Relaxed structures from a DFT study of these cases:
- a Si dangling bond (backed by three Si, a centre of the Pb family) with added H near the interface of SiO2 on Si0.75Ge0.25(110) strained to Si
- a Si dangling bond (backed by three Si, a centre of the Pb family) near the interface of SiO2 on Si0.75Ge0.25(110) strained to Si

They can include metastable forms and reference structures, such as a clean host or a free molecule. Learned potentials proposed many of the starting structures, and made any amorphous part.

A periodic cell (Ge24H7O73Si128, charge -1), relaxed in r2SCAN:
232
Lattice="10.8886 0 0 0 11.5491 0 -0.1192 0.8476 31.2664" pbc="T T T"
Si 1.509 4.102 0.545
Si 1.493 0.326 0.619
Si 7.937 2.164 0.632
Si 7.972 6.08 0.632
Si 2.866 6.042 0.667
Si 1.463 7.903 0.652
Si 2.728 9.885 0.703
Si 2.899 2.208 0.771
Si 6.686 4.137 0.836
Si 6.716 8.038 0.844
Si 8.078 9.938 0.805
Si 6.636 0.218 0.851
Si 0.009 0.306 2.505
Si 9.499 2.204 2.452
Si 0.023 4.123 2.454
Si 9.499 6.027 2.464
Ge 0.019 7.954 2.569
Si 9.542 9.928 2.619
Si 4.031 6.052 2.694
Si 3.989 9.908 2.692
Si 5.346 0.252 2.776
Si 4.045 2.187 2.784
Ge 5.404 4.127 2.809
Ge 5.398 7.999 2.793
Si 1.244 0.276 4.542
Si 8.161 2.192 4.46
Si 1.29 4.161 4.488
Si 8.201 6.043 4.494
Si 6.78 0.293 4.612
Ge 2.621 2.203 4.648
Si 2.672 6.052 4.584
Si 1.297 7.947 4.61
Ge 2.648 9.903 4.636
Ge 8.18 9.91 4.597
Si 6.859 4.128 4.658
Si 6.825 7.948 4.673
Si 10.854 0.256 6.508
Ge 9.454 2.171 6.481
Ge 10.861 4.145 6.486
Si 4.091 6.03 6.473
Si 9.5 6.091 6.463
Si 10.855 7.992 6.546
Si 5.463 0.26 6.564
Ge 4.081 2.211 6.599
Si 5.485 4.141 6.562
Si 5.436 7.97 6.575
Si 4.085 9.902 6.564
Si 9.514 9.904 6.568
Ge 2.693 6.021 8.395
Ge 8.126 6.049 8.418
Ge 1.358 0.26 8.47
Si 6.792 0.28 8.501
Si 2.712 2.213 8.546
Si 8.11 2.214 8.474
Si 1.332 4.085 8.46
Si 6.737 4.117 8.539
Si 1.341 7.983 8.464
Si 6.783 8.012 8.516
Si 2.745 9.861 8.502
Si 8.157 9.916 8.49
Ge 5.385 0.298 10.444
Si 9.493 2.192 10.392
Si -0.003 4.09 10.407
Ge 9.546 6.065 10.399
Si 3.845 6.428 10.43
H 2.885 7.751 10.415
Si 0.033 8.011 10.431
Si 9.524 9.893 10.414
Si -0.03 11.819 10.436
Si 4.047 2.272 10.466
Ge 5.292 4.318 10.457
Si 5.509 8.043 10.481
Si 4.053 9.866 10.465
Si 8.119 2.217 12.313
Si 2.692 2.18 12.382
Si 1.316 4.077 12.367
Si 6.744 4.109 12.364
Ge 2.653 6.035 12.437
Ge 8.139 6.04 12.39
Si 1.309 8.007 12.422
Si 6.782 8 12.444
Si 2.715 9.885 12.412
Ge 8.175 9.919 12.395
Si 1.359 11.798 12.355
Si 6.777 11.851 12.389
Si 4.061 2.173 14.301
Ge 9.508 2.219 14.25
Si 0.003 4.146 14.303
Si 5.442 4.066 14.325
Si 9.534 6.065 14.313
Ge 0.021 11.791 14.346
Si 5.425 11.828 14.318
Ge 4.112 6.051 14.37
Si -0.037 7.993 14.359
Si 5.429 8.03 14.389
Si 4.036 9.922 14.384
Si 9.488 9.882 14.388
Si 1.459 4.099 16.157
Ge 8.081 6.051 16.204
Si 2.783 2.169 16.262
Ge 8.204 2.188 16.279
Si 6.745 4.086 16.269
Si 2.728 6.037 16.293
Si 8.075 9.915 16.269
Si 6.75 11.83 16.261
Si 1.356 11.852 16.337
Ge 1.305 7.976 16.365
Si 6.694 8.018 16.385
Si 2.714 9.924 16.375
Si 0.194 4.196 18.073
Si 9.52 5.94 18.061
Si 4.112 2.183 18.219
Si 9.671 2.325 18.184
Si 5.445 4.109 18.236
Si 4.034 5.991 18.224
Si 9.411 9.973 18.175
Si 5.449 11.8 18.216
Si 10.667 7.977 18.256
Si -0.029 11.813 18.264
Si 5.293 7.946 18.361
Si 4.003 9.973 18.379
H 3.189 2.175 19.396
O 8.637 2.75 19.405
O 8.611 5.504 19.378
O 1.053 4.348 19.495
O 6.432 11.738 19.545
O 6.389 4.107 19.603
O 3.128 5.988 19.604
O 8.532 10.109 19.574
O 0.856 11.586 19.64
O 6.111 7.682 19.797
O 3.129 10.265 19.767
Si 7.967 4.127 19.942
Si 1.914 5.345 20.442
Si 0.278 7.929 20.535
Si 7.426 10.867 20.467
Si 1.777 10.647 20.586
O 1.012 6.554 21.024
O 1.077 9.258 21.022
H 9.847 7.963 21.196
Si 6.114 8.198 21.321
O 6.652 9.725 21.318
O 8.259 4.127 21.51
O 8.087 11.901 21.521
O 2.492 4.513 21.693
O 4.633 8.222 21.998
O 1.983 11.466 21.959
O 6.99 7.22 22.299
O 3.119 2.108 22.609
O 4.961 3.999 22.59
Si 3.365 3.7 22.75
Si 7.706 0.844 23.011
O 6.612 2.024 23.018
Si 8.733 4.606 22.953
O 9.194 6.167 23.021
Si 2.1 0.983 23.163
O 9.982 3.727 23.455
Si 8.108 7.283 23.486
O 0.721 1.694 23.636
Si 6.094 3.428 23.614
Si 4.453 8.341 23.603
O 8.425 8.876 23.66
O 9.041 1.285 23.781
O 7.383 4.382 23.846
O 7.024 11.176 23.796
O 3.21 9.281 23.98
Si 10.225 2.297 24.179
O 4.13 6.867 24.216
O 5.826 8.932 24.247
O 2.942 4.069 24.281
Si 7.235 9.719 24.412
O 2.689 11.78 24.476
H 0.374 9.205 24.814
O 0.788 10.07 24.826
O 7.83 6.861 25.049
Si 2.386 10.265 24.971
O 5.349 3.282 25.057
Si 3.902 3.81 25.57
O 10.14 2.542 25.787
Si 3.62 6.707 25.75
O 2.016 6.97 25.846
O 7.599 9.925 25.975
O 10.3 7.168 26.111
O 9.086 4.892 26.33
O 4.011 5.245 26.323
Si 8.82 6.487 26.28
H 6.696 0.719 26.484
O 3.265 2.692 26.526
O 2.86 10.019 26.506
O 4.383 7.856 26.579
Si 0.813 7.041 26.923
Si 9.47 3.446 26.952
Si 6.776 10.9 26.994
O 5.306 10.297 27.171
Si 4.077 9.284 27.28
O 8.13 2.808 27.612
O 8.153 7.05 27.635
O 1.374 1.317 27.788
O 0.881 5.758 27.874
O 1.015 8.309 27.89
Si 2.651 2.286 27.952
O 10.478 3.591 28.214
O 7.478 10.883 28.449
O 9.866 12.038 28.544
O 2.177 3.636 28.719
O 9.686 9.437 28.702
O 3.742 1.488 28.846
Si 0.795 4.469 28.825
O 3.864 8.901 28.84
O 7.38 4.961 28.905
Si 7.452 3.362 28.981
Si 7.432 6.56 28.991
Si 0.539 12.133 28.96
O 5.928 2.848 29.06
O 5.927 7.161 29.068
Si 0.36 9.19 29.058
O 1.115 10.624 29.118
Si 8.936 10.82 29.094
Si 4.771 7.997 29.844
Si 4.806 2.071 29.916
O 8.306 2.919 30.296
O 8.323 6.985 30.287
O 0.662 1.34 30.387
O 0.549 4.88 30.367
O 0.478 8.522 30.519
O 3.779 6.984 30.629
O 8.87 10.911 30.698
O 5.53 0.912 30.775
H 3.551 10.751 30.827
O 4.002 3.059 30.91
O 5.518 9.005 30.859
H 5.6 5.034 30.979

A periodic cell (Ge24H7O73Si128, charge -1), relaxed in r2SCAN:
232
Lattice="10.8886 0 0 0 11.5491 0 -0.1192 0.8476 31.2664" pbc="T T T"
Si 1.51 4.104 0.55
Si 1.492 0.329 0.617
Si 7.937 2.167 0.634
Si 7.972 6.082 0.632
Si 1.463 7.907 0.65
Si 2.864 6.045 0.678
Si 2.729 9.888 0.69
Si 2.899 2.208 0.773
Si 6.685 4.14 0.836
Si 6.718 8.04 0.843
Si 8.079 9.941 0.807
Si 6.636 0.221 0.851
Si 0.007 0.309 2.504
Si 9.499 2.209 2.453
Si 0.024 4.126 2.458
Si 9.498 6.029 2.464
Ge 0.019 7.956 2.568
Si 9.542 9.93 2.622
Si 4.029 6.055 2.709
Si 3.992 9.91 2.674
Si 5.352 0.252 2.779
Si 4.046 2.184 2.786
Ge 5.399 4.128 2.806
Ge 5.4 8 2.792
Si 1.242 0.276 4.539
Si 8.161 2.203 4.46
Si 1.292 4.162 4.493
Si 8.197 6.044 4.491
Si 6.789 0.299 4.617
Ge 2.621 2.202 4.65
Si 2.671 6.053 4.604
Si 1.298 7.947 4.609
Ge 2.648 9.904 4.613
Ge 8.186 9.91 4.604
Si 6.851 4.133 4.656
Si 6.825 7.951 4.674
Si 10.843 0.256 6.5
Ge 9.457 2.175 6.48
Ge -0.013 4.147 6.499
Si 4.083 6.046 6.508
Si 9.498 6.081 6.457
Si 10.858 7.972 6.547
Si 4.091 9.919 6.528
Si 5.475 0.267 6.567
Ge 4.08 2.208 6.6
Si 5.473 4.147 6.561
Si 5.434 7.98 6.575
Si 9.518 9.891 6.579
Ge 8.132 6.054 8.42
Si 2.718 9.904 8.425
Ge 1.341 0.293 8.454
Si 6.762 0.262 8.532
Si 2.713 2.229 8.549
Si 8.114 2.175 8.471
Si 1.35 4.117 8.483
Si 6.776 4.096 8.503
Ge 2.723 6.067 8.479
Si 1.34 8.012 8.468
Si 6.776 8.009 8.52
Si 8.149 9.916 8.494
Si 9.492 2.187 10.394
Si -0.008 4.091 10.41
Si 4.091 6.08 10.434
Ge 9.552 6.074 10.401
Si 0.032 8.03 10.432
Si 9.514 9.899 10.415
Ge 5.302 11.636 10.446
Si -0.028 11.819 10.438
Si 4.05 2.134 10.467
Ge 5.394 4.095 10.457
Si 5.49 7.944 10.479
H 2.83 8.242 10.462
Si 3.812 9.547 10.465
Si 8.122 2.176 12.319
Si 2.691 2.193 12.383
Si 1.333 4.107 12.353
Si 6.782 4.087 12.402
Ge 8.143 6.043 12.392
Ge 2.683 6.075 12.355
Si 1.313 8.031 12.419
Si 6.772 7.994 12.442
Ge 8.165 9.917 12.394
Si 1.344 11.823 12.375
Si 6.746 11.83 12.359
Si 2.69 9.922 12.491
Si 4.061 2.168 14.302
Ge 9.511 2.219 14.254
Si 0.015 4.146 14.296
Si 5.43 4.071 14.329
Ge 4.103 6.064 14.336
Si 9.53 6.052 14.322
Si 5.437 11.831 14.318
Si -0.033 7.969 14.358
Si 5.428 8.036 14.392
Si 4.042 9.936 14.421
Si 9.491 9.864 14.38
Ge 0.008 11.789 14.357
Si 1.462 4.097 16.157
Ge 8.076 6.049 16.209
Si 2.783 2.167 16.263
Ge 8.204 2.197 16.281
Si 6.735 4.089 16.273
Si 2.732 6.035 16.273
Si 8.083 9.912 16.265
Si 1.355 11.85 16.341
Si 6.76 11.832 16.26
Ge 1.306 7.971 16.367
Si 6.696 8.02 16.388
Si 2.712 9.922 16.399
Si 0.193 4.194 18.073
Si 9.518 5.938 18.064
Si 4.112 2.179 18.22
Si 9.67 2.325 18.187
Si 5.44 4.108 18.242
Si 4.034 5.992 18.212
Si 9.414 9.97 18.175
Si 5.455 11.798 18.215
Si 10.668 7.973 18.258
Si -0.028 11.812 18.267
Si 5.295 7.946 18.364
Si 4.004 9.974 18.394
H 3.189 2.164 19.396
O 8.638 2.75 19.409
O 8.611 5.504 19.382
O 1.049 4.343 19.497
O 6.436 11.739 19.546
O 6.388 4.106 19.605
O 3.109 5.999 19.58
O 8.53 10.104 19.572
O 0.861 11.582 19.641
O 6.11 7.677 19.801
O 3.143 10.273 19.788
Si 7.966 4.126 19.945
Si 1.913 5.345 20.436
Si 0.279 7.927 20.537
Si 7.429 10.865 20.467
Si 1.78 10.647 20.593
O 1.011 6.551 21.027
O 1.082 9.254 21.022
H 9.85 7.965 21.201
Si 6.114 8.197 21.324
O 6.652 9.724 21.318
O 8.257 4.127 21.513
O 8.092 11.897 21.522
O 2.508 4.516 21.681
O 4.632 8.224 22
O 1.974 11.466 21.967
O 6.988 7.22 22.303
O 3.119 2.108 22.605
O 4.966 3.996 22.588
Si 3.37 3.7 22.744
Si 7.711 0.842 23.012
O 6.617 2.023 23.018
Si 8.734 4.606 22.956
O 9.193 6.167 23.024
Si 2.101 0.985 23.167
O 9.983 3.729 23.457
Si 8.106 7.283 23.489
O 0.725 1.699 23.644
Si 6.097 3.425 23.614
Si 4.452 8.344 23.605
O 8.424 8.876 23.665
O 9.046 1.284 23.781
O 7.027 11.176 23.797
O 7.385 4.38 23.85
O 3.208 9.284 23.982
Si 10.226 2.3 24.182
O 4.128 6.869 24.217
O 5.824 8.935 24.25
O 2.945 4.071 24.274
Si 7.234 9.72 24.416
O 2.695 11.783 24.48
H 0.373 9.214 24.818
O 0.789 10.078 24.832
Si 2.389 10.269 24.975
O 5.349 3.279 25.055
O 7.827 6.86 25.051
Si 3.901 3.809 25.565
O 10.139 2.545 25.79
Si 3.618 6.706 25.75
O 2.014 6.968 25.847
O 7.595 9.926 25.979
O 10.298 7.169 26.112
O 9.085 4.894 26.334
O 4.01 5.243 26.32
Si 8.818 6.488 26.283
O 3.261 2.693 26.522
O 2.863 10.021 26.51
H 6.682 12.266 26.486
O 4.381 7.853 26.582
Si 0.811 7.043 26.924
Si 9.47 3.448 26.956
Si 6.772 10.9 27
O 5.307 10.288 27.188
Si 4.074 9.279 27.287
O 8.13 2.808 27.615
O 8.15 7.053 27.636
O 1.375 1.319 27.788
O 0.878 5.763 27.88
O 1.013 8.314 27.886
Si 2.651 2.289 27.95
O 10.478 3.593 28.217
O 7.479 10.891 28.452
O 9.866 12.041 28.544
O 2.178 3.64 28.716
O 9.685 9.44 28.703
O 3.743 1.492 28.844
Si 0.795 4.472 28.828
O 3.855 8.89 28.845
O 7.381 4.963 28.905
Si 7.453 3.364 28.983
Si 7.431 6.561 28.992
Si 0.539 12.136 28.96
O 5.929 2.85 29.063
O 5.925 7.159 29.073
Si 0.359 9.193 29.057
O 1.113 10.627 29.119
Si 8.937 10.825 29.096
Si 4.806 2.074 29.917
Si 4.77 7.997 29.851
O 8.308 2.922 30.299
O 8.323 6.985 30.288
O 0.662 1.345 30.386
O 0.553 4.881 30.371
O 0.479 8.522 30.517
O 3.787 6.985 30.648
O 8.873 10.915 30.701
O 5.529 0.915 30.777
H 3.54 10.754 30.804
O 4 3.062 30.911
O 5.52 9.011 30.857
H 5.6 5.034 30.977

A periodic cell (Ge24H7O73Si128, charge -1), relaxed in r2SCAN:
232
Lattice="10.8886 0 0 0 11.5491 0 -0.1192 0.8476 31.2664" pbc="T T T"
Si 1.509 4.103 0.548
Si 1.496 0.327 0.617
Si 7.937 2.165 0.631
Si 7.969 6.081 0.631
Si 1.466 7.905 0.641
Si 2.866 6.042 0.674
Si 2.731 9.887 0.699
Si 6.634 0.22 0.849
Si 2.9 2.209 0.772
Si 6.684 4.138 0.832
Si 6.714 8.04 0.84
Si 8.077 9.94 0.804
Si 9.501 2.206 2.449
Si 0.007 0.306 2.5
Si 0.022 4.125 2.455
Si 9.496 6.029 2.462
Ge 0.018 7.955 2.551
Si 9.541 9.928 2.617
Si 4.031 6.052 2.704
Si 3.989 9.911 2.691
Si 5.348 0.255 2.777
Si 4.043 2.187 2.786
Ge 5.404 4.126 2.806
Ge 5.397 8 2.791
Si 1.234 0.273 4.54
Si 8.169 2.196 4.459
Si 1.284 4.165 4.491
Si 8.203 6.048 4.495
Si 6.787 0.298 4.611
Ge 2.609 2.2 4.645
Si 2.672 6.049 4.596
Si 1.298 7.945 4.588
Ge 2.642 9.906 4.631
Ge 8.185 9.912 4.6
Si 6.864 4.128 4.651
Si 6.828 7.953 4.669
Si 10.849 0.248 6.511
Ge 9.464 2.174 6.483
Si 5.468 4.13 6.539
Ge -0.021 4.155 6.499
Si 4.097 6.036 6.489
Si 9.493 6.094 6.472
Si 10.858 7.996 6.517
Si 5.467 0.26 6.559
Ge 4.069 2.202 6.591
Si 5.433 7.977 6.562
Si 4.088 9.908 6.553
Si 9.501 9.897 6.583
Ge 2.725 6.067 8.447
Ge 8.079 6.057 8.409
Si 1.359 8.018 8.402
Si 6.802 0.248 8.493
Ge 1.335 0.276 8.481
Si 2.688 2.233 8.534
Si 8.123 2.181 8.476
Si 1.331 4.131 8.488
Si 6.758 4.086 8.483
Si 6.742 8.021 8.517
Si 2.738 9.893 8.481
Si 8.174 9.887 8.533
Si 9.506 2.16 10.392
Si -0.035 4.089 10.409
Ge 9.457 6.021 10.396
Si 4.062 6.098 10.427
Si 0.212 7.727 10.435
Si 9.614 9.742 10.408
Ge 5.403 11.813 10.445
Si 10.826 11.758 10.437
Si 4.008 2.205 10.466
Ge 5.407 4.134 10.459
H 1.171 6.401 10.461
Si 5.426 7.99 10.477
Si 4.024 9.864 10.468
Si 8.132 2.182 12.312
Si 1.313 4.121 12.344
Ge 8.194 9.883 12.347
Si 1.336 11.813 12.348
Si 2.667 2.199 12.395
Si 6.768 4.079 12.424
Ge 8.095 6.048 12.398
Ge 2.672 6.084 12.364
Si 6.738 8.005 12.44
Si 2.711 9.922 12.438
Si 6.79 11.815 12.396
Si 1.326 8.05 12.484
Ge 9.519 2.221 14.249
Si 4.053 2.165 14.306
Si 5.423 4.062 14.348
Si 0.008 4.157 14.293
Ge 4.11 6.059 14.339
Si 9.529 6.072 14.302
Ge 0.012 11.782 14.343
Si 5.432 11.828 14.325
Si -0.031 7.998 14.391
Si 5.425 8.034 14.401
Si 4.042 9.928 14.399
Si 9.474 9.872 14.371
Si 1.454 4.103 16.155
Ge 8.083 6.057 16.201
Si 2.771 2.166 16.263
Ge 8.213 2.196 16.279
Si 6.748 4.089 16.276
Si 2.735 6.034 16.273
Si 8.081 9.917 16.266
Si 1.346 11.848 16.338
Si 6.76 11.837 16.264
Ge 1.308 7.97 16.39
Si 6.698 8.025 16.389
Si 2.709 9.926 16.382
Si 0.192 4.199 18.075
Si 9.517 5.942 18.063
Si 4.107 2.184 18.216
Si 9.673 2.327 18.188
Si 5.444 4.109 18.24
Si 4.035 5.992 18.212
Si 9.412 9.973 18.175
Si 5.451 11.804 18.215
Si 10.665 7.976 18.273
Si -0.031 11.812 18.269
Si 5.293 7.948 18.36
Si 4.005 9.977 18.38
H 3.189 2.175 19.396
O 8.634 2.749 19.405
O 8.6 5.504 19.374
O 1.049 4.349 19.498
O 6.429 11.744 19.549
O 6.383 4.101 19.61
O 3.117 5.997 19.584
O 8.522 10.106 19.569
O 0.859 11.585 19.642
O 6.106 7.682 19.799
O 3.136 10.27 19.77
Si 7.963 4.125 19.943
Si 1.916 5.349 20.437
Si 0.279 7.931 20.549
Si 7.424 10.868 20.466
Si 1.782 10.649 20.589
O 1.016 6.555 21.031
O 1.086 9.259 21.028
H 9.855 7.97 21.224
Si 6.111 8.2 21.322
O 6.648 9.727 21.319
O 8.263 4.129 21.509
O 8.091 11.899 21.52
O 2.507 4.517 21.682
O 4.63 8.226 21.999
O 1.986 11.47 21.96
O 6.986 7.223 22.3
O 3.124 2.112 22.605
O 4.969 4.001 22.588
Si 3.372 3.703 22.744
Si 7.712 0.844 23.009
O 6.617 2.025 23.015
Si 8.736 4.608 22.953
O 9.192 6.17 23.022
Si 2.106 0.987 23.163
O 9.987 3.732 23.454
Si 8.104 7.284 23.487
O 0.728 1.699 23.638
Si 6.099 3.427 23.612
Si 4.45 8.345 23.603
O 8.423 8.877 23.663
O 9.048 1.288 23.776
O 7.388 4.38 23.847
O 7.03 11.179 23.797
O 3.205 9.283 23.982
Si 10.229 2.301 24.178
O 4.131 6.87 24.214
O 5.822 8.939 24.247
O 2.947 4.073 24.275
Si 7.233 9.722 24.415
O 2.697 11.785 24.476
H 0.372 9.22 24.814
O 0.789 10.084 24.831
O 7.825 6.861 25.049
Si 2.389 10.272 24.973
O 5.352 3.28 25.054
Si 3.905 3.811 25.565
Si 3.619 6.706 25.748
O 10.141 2.545 25.786
O 2.014 6.963 25.842
O 7.595 9.926 25.978
O 10.297 7.167 26.105
O 9.083 4.893 26.329
O 4.015 5.245 26.32
Si 8.817 6.488 26.279
O 3.264 2.694 26.521
O 2.865 10.026 26.507
H 6.683 12.266 26.486
O 4.378 7.856 26.579
Si 0.81 7.044 26.918
Si 9.471 3.449 26.951
Si 6.773 10.9 26.999
O 5.307 10.288 27.189
Si 4.073 9.281 27.285
O 8.132 2.808 27.612
O 8.152 7.052 27.634
O 1.374 1.324 27.786
Si 2.652 2.293 27.949
O 0.876 5.77 27.882
O 1.014 8.321 27.871
O 10.479 3.596 28.212
O 7.481 10.891 28.451
O 9.867 12.043 28.545
O 2.179 3.645 28.712
O 9.689 9.442 28.7
O 3.741 1.495 28.843
Si 0.795 4.476 28.825
O 3.853 8.89 28.842
O 7.384 4.962 28.905
Si 7.454 3.363 28.981
Si 7.432 6.561 28.99
Si 0.365 9.196 29.047
Si 0.542 12.139 28.958
O 5.929 2.85 29.06
O 5.925 7.159 29.067
O 1.118 10.63 29.113
Si 8.939 10.825 29.095
Si 4.769 7.994 29.846
Si 4.806 2.075 29.915
O 8.308 2.919 30.296
O 8.321 6.987 30.287
O 0.667 1.345 30.386
O 0.551 4.88 30.37
O 0.492 8.518 30.503
O 3.786 6.981 30.641
O 8.873 10.913 30.7
O 5.528 0.915 30.774
H 3.555 10.755 30.824
O 4.001 3.063 30.909
O 5.518 9.008 30.854
H 5.599 5.032 30.974

A periodic cell (Ge24H7O73Si128, net moment 1 μB), relaxed in r2SCAN:
232
Lattice="10.8886 0 0 0 11.5491 0 -0.1192 0.8476 31.2664" pbc="T T T"
Si 1.511 4.1 0.539
Si 1.496 0.325 0.609
Si 7.936 2.162 0.624
Si 7.969 6.079 0.625
Si 1.467 7.902 0.637
Si 2.866 6.039 0.668
Si 2.73 9.885 0.692
Si 6.636 0.217 0.844
Si 2.901 2.206 0.764
Si 6.685 4.135 0.827
Si 6.715 8.037 0.835
Si 8.078 9.937 0.797
Si 9.501 2.204 2.444
Si 0.023 4.122 2.449
Si 0.008 0.305 2.495
Si 9.499 6.026 2.456
Ge 0.018 7.953 2.551
Si 9.544 9.927 2.61
Si 4.032 6.05 2.7
Si 3.99 9.909 2.682
Si 5.349 0.253 2.773
Si 4.045 2.185 2.78
Ge 5.405 4.124 2.8
Ge 5.397 7.998 2.785
Si 1.237 0.274 4.533
Si 8.168 2.195 4.453
Si 1.287 4.161 4.485
Si 8.203 6.047 4.484
Si 6.786 0.297 4.606
Ge 2.615 2.199 4.639
Si 6.863 4.128 4.646
Si 2.672 6.047 4.591
Si 1.303 7.945 4.585
Ge 2.644 9.906 4.623
Ge 8.183 9.911 4.588
Si 6.828 7.951 4.66
Si 10.85 0.251 6.503
Ge 9.464 2.175 6.474
Si 5.474 4.135 6.538
Ge -0.019 4.154 6.49
Si 4.095 6.037 6.484
Si 9.496 6.091 6.457
Si 10.855 7.992 6.513
Si 4.086 9.905 6.546
Si 5.467 0.258 6.555
Ge 4.073 2.206 6.589
Si 5.433 7.976 6.555
Si 9.507 9.898 6.566
Ge 2.725 6.071 8.441
Ge 8.093 6.059 8.397
Si 1.358 8.027 8.404
Ge 1.345 0.282 8.465
Si 6.799 0.256 8.492
Si 2.697 2.24 8.532
Si 8.126 2.183 8.467
Si 1.328 4.132 8.481
Si 6.76 4.091 8.487
Si 6.736 8.008 8.515
Si 2.748 9.9 8.485
Si 8.16 9.88 8.499
Si 9.492 2.161 10.391
Si -0.033 4.08 10.409
Ge 9.46 6.019 10.398
Si 4.055 6.101 10.428
H 1.06 6.55 10.429
Si 0.125 7.859 10.434
Si 9.541 9.848 10.411
Si -0.028 11.786 10.436
Ge 5.406 11.816 10.444
Si 4.009 2.207 10.466
Ge 5.404 4.136 10.459
Si 5.425 7.99 10.477
Si 4.032 9.867 10.468
Si 8.134 2.186 12.319
Si 2.674 2.204 12.395
Si 1.311 4.123 12.35
Si 6.768 4.083 12.419
Ge 8.105 6.049 12.41
Ge 2.681 6.085 12.382
Si 6.732 7.995 12.442
Si 2.719 9.924 12.432
Ge 8.178 9.88 12.382
Si 1.345 11.818 12.363
Si 6.785 11.824 12.396
Si 1.327 8.05 12.478
Si 4.054 2.168 14.307
Ge 9.518 2.221 14.257
Si 5.428 4.063 14.349
Si 0.009 4.155 14.301
Si 9.53 6.067 14.317
Si 5.429 11.825 14.326
Ge 4.113 6.059 14.35
Si -0.034 7.992 14.393
Si 5.426 8.035 14.407
Si 4.038 9.925 14.404
Si 9.481 9.873 14.387
Ge 0.015 11.786 14.353
Si 1.456 4.099 16.161
Ge 8.081 6.055 16.21
Si 2.777 2.166 16.268
Ge 8.209 2.194 16.283
Si 6.745 4.088 16.283
Si 2.731 6.032 16.277
Si 8.078 9.915 16.273
Si 1.349 11.849 16.345
Si 6.757 11.834 16.265
Ge 1.31 7.972 16.392
Si 6.697 8.022 16.396
Si 2.71 9.926 16.388
Si 0.193 4.195 18.083
Si 9.519 5.94 18.07
Si 4.109 2.181 18.224
Si 9.671 2.325 18.194
Si 4.034 5.991 18.218
Si 9.412 9.97 18.182
Si 5.453 11.802 18.222
Si 5.441 4.108 18.251
Si 10.666 7.974 18.276
Si -0.032 11.81 18.276
Si 5.292 7.946 18.371
Si 4.007 9.975 18.389
H 3.182 2.168 19.396
O 8.626 2.75 19.4
O 8.598 5.503 19.373
O 1.051 4.342 19.5
O 6.439 11.742 19.542
O 6.382 4.104 19.614
O 3.103 6.002 19.576
O 8.524 10.102 19.571
O 0.861 11.58 19.641
O 6.108 7.678 19.801
O 3.135 10.269 19.77
Si 7.962 4.126 19.952
Si 1.915 5.344 20.444
Si 7.426 10.866 20.472
Si 0.28 7.927 20.556
Si 1.783 10.647 20.596
O 1.01 6.547 21.032
O 1.088 9.254 21.025
H 9.849 7.969 21.214
Si 6.112 8.195 21.328
O 6.643 9.725 21.313
O 8.273 4.127 21.512
O 8.094 11.897 21.52
O 2.518 4.515 21.68
O 4.63 8.219 21.998
O 1.987 11.469 21.961
O 6.993 7.22 22.297
O 3.128 2.108 22.601
O 4.975 3.998 22.588
Si 3.38 3.699 22.747
Si 7.717 0.842 23.014
O 6.625 2.024 23.015
Si 8.743 4.606 22.96
O 9.197 6.169 23.021
Si 2.111 0.987 23.167
O 9.992 3.729 23.457
Si 8.109 7.282 23.489
O 0.734 1.699 23.639
Si 6.104 3.425 23.616
Si 4.45 8.341 23.605
O 8.425 8.876 23.663
O 9.056 1.283 23.775
O 7.392 4.38 23.848
O 7.032 11.176 23.796
O 3.206 9.28 23.98
Si 10.235 2.298 24.18
O 4.133 6.865 24.216
O 5.824 8.935 24.242
O 2.951 4.068 24.276
Si 7.234 9.719 24.416
O 2.703 11.781 24.476
H 0.366 9.226 24.826
O 0.789 10.086 24.826
O 7.829 6.858 25.05
Si 2.389 10.268 24.972
O 5.356 3.276 25.056
Si 3.909 3.808 25.567
Si 3.623 6.703 25.75
O 10.145 2.54 25.788
O 2.018 6.962 25.845
O 7.592 9.924 25.979
O 10.301 7.166 26.108
O 9.088 4.89 26.329
O 4.018 5.241 26.322
Si 8.822 6.485 26.278
O 3.267 2.692 26.524
O 2.861 10.018 26.507
H 6.683 12.265 26.488
O 4.383 7.853 26.58
Si 9.473 3.445 26.95
Si 0.814 7.04 26.919
Si 6.77 10.898 26.999
O 5.304 10.289 27.191
Si 4.073 9.278 27.283
O 8.133 2.806 27.61
O 8.155 7.047 27.634
O 1.375 1.317 27.785
Si 2.652 2.288 27.948
O 0.879 5.764 27.881
O 1.016 8.313 27.879
O 10.478 3.59 28.215
O 7.478 10.887 28.453
O 9.866 12.039 28.543
O 2.178 3.636 28.719
O 9.686 9.436 28.701
O 3.739 1.489 28.847
Si 0.795 4.47 28.822
O 3.853 8.887 28.843
O 7.384 4.958 28.915
Si 7.457 3.359 28.977
Si 7.435 6.557 28.987
Si 0.362 9.191 29.048
Si 0.54 12.133 28.954
O 5.933 2.844 29.063
O 5.929 7.157 29.072
O 1.115 10.625 29.121
Si 8.937 10.821 29.09
Si 4.77 7.993 29.842
Si 4.807 2.07 29.912
O 8.311 2.914 30.296
O 8.325 6.985 30.287
O 0.662 1.341 30.384
O 0.55 4.877 30.369
O 0.484 8.516 30.51
O 3.79 6.978 30.644
O 8.875 10.91 30.698
O 5.525 0.909 30.777
H 3.559 10.75 30.821
O 4.008 3.059 30.913
O 5.514 9.006 30.856
H 5.592 5.031 30.976
